Relaxed structures from a DFT study of these cases:
- an inhibitor layer of butanethiol (bound by BuSH + OH* → C4H9S* + H2O) on Si(100)-(2×1), with one OH and one H on each dimer, and every OH on the same side of the row
- a full inhibitor layer of butanethiol (bound by BuSH + OH* → C4H9S* + H2O) on Si(100)-(2×1), with one OH and one H on each dimer, and every OH on the same side of the row

They can include metastable forms and reference structures, such as a clean host or a free molecule. Learned potentials proposed many of the starting structures, and made any amorphous part.

A slab (H24O4Si56), relaxed in r2SCAN+rVV10 with the first 32 atoms held:
84
Lattice="10.8715 0 0 0 10.8715 0 0 0 32.5" pbc="T T F"
H 0.806 0.806 6.005
H 6.239 0.804 6
H 1.912 1.912 6.005
H 7.35 1.914 6
H 3.524 3.524 6.005
H 8.957 3.522 6
H 4.63 4.63 6.005
H 10.068 4.632 6
H 0.804 6.239 6
H 6.242 6.242 6.005
H 7.348 7.348 6.005
H 1.914 7.35 6
H 3.522 8.957 6
H 8.959 8.959 6.005
H 4.632 10.068 6
H 10.066 10.066 6.005
Si 0 0 6.928
Si 5.436 0 6.928
Si 2.718 2.718 6.928
Si 8.154 2.718 6.928
Si 0 5.436 6.928
Si 5.436 5.436 6.928
Si 2.718 8.154 6.928
Si 8.154 8.154 6.928
Si 4.077 1.359 8.287
Si 9.513 1.359 8.287
Si 1.359 4.077 8.287
Si 6.795 4.077 8.287
Si 4.077 6.795 8.287
Si 9.513 6.795 8.287
Si 1.359 9.513 8.287
Si 6.795 9.513 8.287
Si 8.131 0.023 9.643
Si 5.457 2.696 9.643
Si 10.849 2.741 9.643
Si 8.175 5.414 9.643
Si 2.695 5.459 9.644
Si 0.021 8.132 9.643
Si 5.413 8.176 9.643
Si 2.739 10.85 9.643
Si 1.357 1.358 10.922
Si 4.076 4.077 10.922
Si 6.793 6.794 10.922
Si 9.511 9.513 10.922
Si 6.795 1.36 11.079
Si 9.513 4.078 11.079
Si 1.359 6.796 11.079
Si 4.077 9.514 11.079
Si 2.726 2.707 12.24
Si 5.445 5.424 12.243
Si 8.162 8.142 12.24
Si 0.009 10.86 12.243
Si 8.158 2.715 12.477
Si 0.004 5.434 12.476
Si 2.723 8.151 12.477
Si 5.44 10.869 12.476
Si 9.583 1.279 13.722
Si 4.014 1.424 13.729
Si 1.429 3.997 13.718
Si 6.733 4.142 13.732
Si 4.147 6.714 13.721
Si 9.45 6.86 13.729
Si 6.865 9.433 13.718
Si 1.297 9.578 13.732
Si 2.219 0.504 14.941
Si 0.496 2.208 14.944
Si 4.937 3.22 14.939
Si 3.213 4.922 14.943
Si 7.655 5.94 14.941
Si 5.932 7.644 14.944
Si 10.372 8.656 14.939
Si 8.648 10.358 14.944
H 2.583 0.144 16.345
H 5.297 2.853 16.342
H 8.02 5.58 16.345
H 10.733 8.291 16.343
O 10.841 2.594 16.476
O 2.682 5.3 16.477
O 5.405 8.03 16.476
O 8.115 10.734 16.477
H 8.669 0.472 16.975
H 0.517 3.22 16.961
H 3.237 5.909 16.973
H 5.945 8.665 16.957

A slab (C12H48OS3Si56), relaxed in r2SCAN+rVV10 with the first 32 atoms held:
120
Lattice="10.8715 0 0 0 10.8715 0 0 0 32.5" pbc="T T F"
H 0.806 0.806 6.005
H 6.239 0.804 6
H 1.912 1.912 6.005
H 7.35 1.914 6
H 3.524 3.524 6.005
H 8.957 3.522 6
H 4.63 4.63 6.005
H 10.068 4.632 6
H 0.804 6.239 6
H 6.242 6.242 6.005
H 7.348 7.348 6.005
H 1.914 7.35 6
H 3.522 8.957 6
H 8.959 8.959 6.005
H 4.632 10.068 6
H 10.066 10.066 6.005
Si 0 0 6.928
Si 5.436 0 6.928
Si 2.718 2.718 6.928
Si 8.154 2.718 6.928
Si 0 5.436 6.928
Si 5.436 5.436 6.928
Si 2.718 8.154 6.928
Si 8.154 8.154 6.928
Si 4.077 1.359 8.287
Si 9.513 1.359 8.287
Si 1.359 4.077 8.287
Si 6.795 4.077 8.287
Si 4.077 6.795 8.287
Si 9.513 6.795 8.287
Si 1.359 9.513 8.287
Si 6.795 9.513 8.287
Si 8.131 0.02 9.643
Si 5.464 2.687 9.642
Si 10.849 2.74 9.644
Si 8.178 5.413 9.645
Si 2.695 5.457 9.637
Si 0.015 8.137 9.646
Si 5.416 8.177 9.643
Si 2.738 10.857 9.648
Si 1.358 1.37 10.933
Si 4.079 4.071 10.903
Si 6.803 6.8 10.92
Si 9.506 9.52 10.933
Si 6.799 1.348 11.086
Si 9.507 4.065 11.083
Si 1.355 6.792 11.067
Si 4.086 9.523 11.076
Si 2.729 2.731 12.246
Si 5.447 5.419 12.211
Si 10.865 0.012 12.251
Si 8.147 8.159 12.261
Si 2.724 8.154 12.444
Si 8.159 2.695 12.492
Si 0.001 5.425 12.465
Si 5.448 10.865 12.5
Si 4.015 1.437 13.731
Si 1.433 4.022 13.733
Si 6.709 4.121 13.714
Si 4.15 6.717 13.666
Si 9.448 6.847 13.717
Si 1.295 9.569 13.695
Si 9.588 1.286 13.777
Si 6.872 9.443 13.785
Si 2.212 0.489 14.902
Si 4.894 3.256 14.943
Si 3.203 4.989 14.95
Si 7.644 5.911 14.902
Si 5.941 7.59 14.927
Si 10.406 8.617 14.924
Si 0.554 2.207 14.958
Si 8.715 10.321 14.993
H 2.523 0.155 16.318
H 0.006 4.895 16.339
H 7.955 5.582 16.321
H 10.811 8.267 16.317
H 8.036 2.052 16.444
H 5.246 2.914 16.352
H 5.061 10.036 16.437
O 2.771 5.524 16.46
H 9.43 4.064 16.941
H 3.44 6.096 16.867
H 6.581 1.202 16.989
S 5.565 7.758 17.041
H 3.61 9.176 16.972
S 0.493 2.636 17.052
C 10.491 4.242 17.128
S 8.528 10.649 17.096
C 7.638 1.373 17.207
C 4.665 9.349 17.192
H 10.054 6.826 17.837
H 4.355 1.07 18.012
H 7.268 3.962 18.013
C 10.705 4.883 18.49
H 3.001 0.156 18.631
C 7.821 1.963 18.597
H 0.894 5.128 18.601
H 8.793 5.871 18.583
C 4.853 9.923 18.587
H 5.943 3.013 18.651
C 9.853 6.136 18.663
C 4.068 0.346 18.785
H 8.885 2.164 18.758
C 7.006 3.238 18.793
H 5.921 10.099 18.754
H 7.528 1.221 19.349
H 10.462 4.161 19.279
H 4.537 9.185 19.333
C 10.106 6.836 19.99
H 0.281 7.14 20.078
H 9.489 7.73 20.091
C 4.287 0.951 20.164
C 7.218 3.859 20.167
H 5.344 1.17 20.335
H 3.728 1.881 20.282
H 8.272 4.097 20.331
H 6.646 4.782 20.278
H 9.882 6.176 20.832
H 3.962 0.263 20.949
H 6.907 3.173 20.958
